Relaxed point defects in Li3YN2 (Ia-3)

Each is one defect in a periodic cell, named by the atoms that it adds and removes. Nearby atoms may have rearranged, and its site needn't be the most stable one. Unless it was free, the lattice is the bulk crystal's, which may come from another functional.

Y in place of one Li atom (Li47N32Y17, charge +1, atomic moments summing to 0.6 μB), loosely relaxed in r2SCAN:
96
Lattice="0 0 -10.4421 0 10.4421 0 10.4421 0 0" pbc="T T T"
N 5.333 5.176 -10.414
N 7.866 7.776 -10.389
N 2.609 2.613 -10.341
N 2.544 7.897 -10.339
Li 8.7 0.925 -9.463
Li 4.307 3.47 -9.525
Li 0.979 8.849 -9.514
Li 6.358 1.656 -9.414
Li 9.406 6.813 -9.377
Y 1.266 1.173 -9.155
Li 6.991 6.316 -9.241
Y 4.017 6.553 -9.202
Y 6.511 9.142 -9.156
Li 3.489 9.38 -9.246
Y 8.919 3.812 -9.136
Y 1.548 4.256 -9.118
Li 4.092 1.2 -8.764
Li 9.274 9.206 -8.818
Li 6.212 4.189 -8.694
Li 1.457 6.946 -8.547
N 7.857 0.04 -7.897
N 5.215 2.646 -7.883
N 0.132 2.753 -7.888
N 10.413 7.905 -7.855
N 2.629 0.043 -7.792
N 7.792 5.209 -7.78
N 5.227 7.869 -7.805
N 2.682 5.463 -7.638
Li 9.387 1.206 -6.941
Li 4.189 9.344 -6.881
Li 6.28 6.426 -6.832
Y 6.538 1.334 -6.573
Y 3.959 3.939 -6.491
Li 1.056 3.993 -6.491
Y 9.145 6.543 -6.537
Y 1.317 9.152 -6.518
Li 3.572 1.09 -6.369
Li 3.926 6.914 -6.395
Li 8.796 9.397 -6.445
Li 1.222 1.638 -6.345
Li 9.256 3.627 -6.315
Li 6.901 4.196 -6.323
Li 6.374 8.785 -6.304
Li 1.63 6.267 -6.165
N 10.433 0.035 -5.271
N 7.85 2.657 -5.28
N 7.833 7.867 -5.259
N 5.213 0.024 -5.25
N 2.57 2.641 -5.25
N 0.006 5.195 -5.181
N 5.278 5.179 -5.169
N 2.582 7.826 -5.173
Li 4.035 1.687 -4.174
Li 6.374 3.525 -4.181
Li 9.303 8.763 -4.203
Li 1.62 1.063 -4.087
Li 8.775 4.172 -4.099
Li 3.616 6.288 -4.089
Li 6.917 9.386 -4.126
Y 9.1 1.307 -3.951
Li 1.245 6.874 -4.02
Y 6.576 6.54 -3.889
Y 3.924 9.126 -3.907
Y 1.322 3.898 -3.838
Li 6.234 1.105 -3.595
Li 1.101 9.231 -3.588
Li 4.177 4.078 -3.511
Li 9.447 6.338 -3.517
N 5.202 2.557 -2.665
N 7.783 10.416 -2.663
N 0.016 2.526 -2.583
N 7.888 5.197 -2.615
N 2.655 5.254 -2.636
N 0.061 7.801 -2.601
N 5.214 7.801 -2.568
N 2.556 10.417 -2.631
Li 0.956 0.966 -1.748
Li 9.364 3.994 -1.678
Li 4.19 6.342 -1.732
Li 6.234 9.285 -1.715
Y 6.539 3.862 -1.365
Y 9.081 9.063 -1.37
Y 3.863 1.294 -1.343
Li 6.831 1.035 -1.224
Y 1.34 6.464 -1.233
Li 1.637 9.276 -1.233
Li 9.246 1.597 -1.135
Li 1.122 3.339 -1.13
Li 3.474 4.251 -1.079
Li 8.764 6.195 -1.109
Li 6.411 6.853 -1.032
Li 4.032 8.779 -1.032
N 7.796 2.482 -0.086
N 10.384 10.385 -0.062
N 10.312 5.085 -0.018
N 5.182 10.431 -0.045
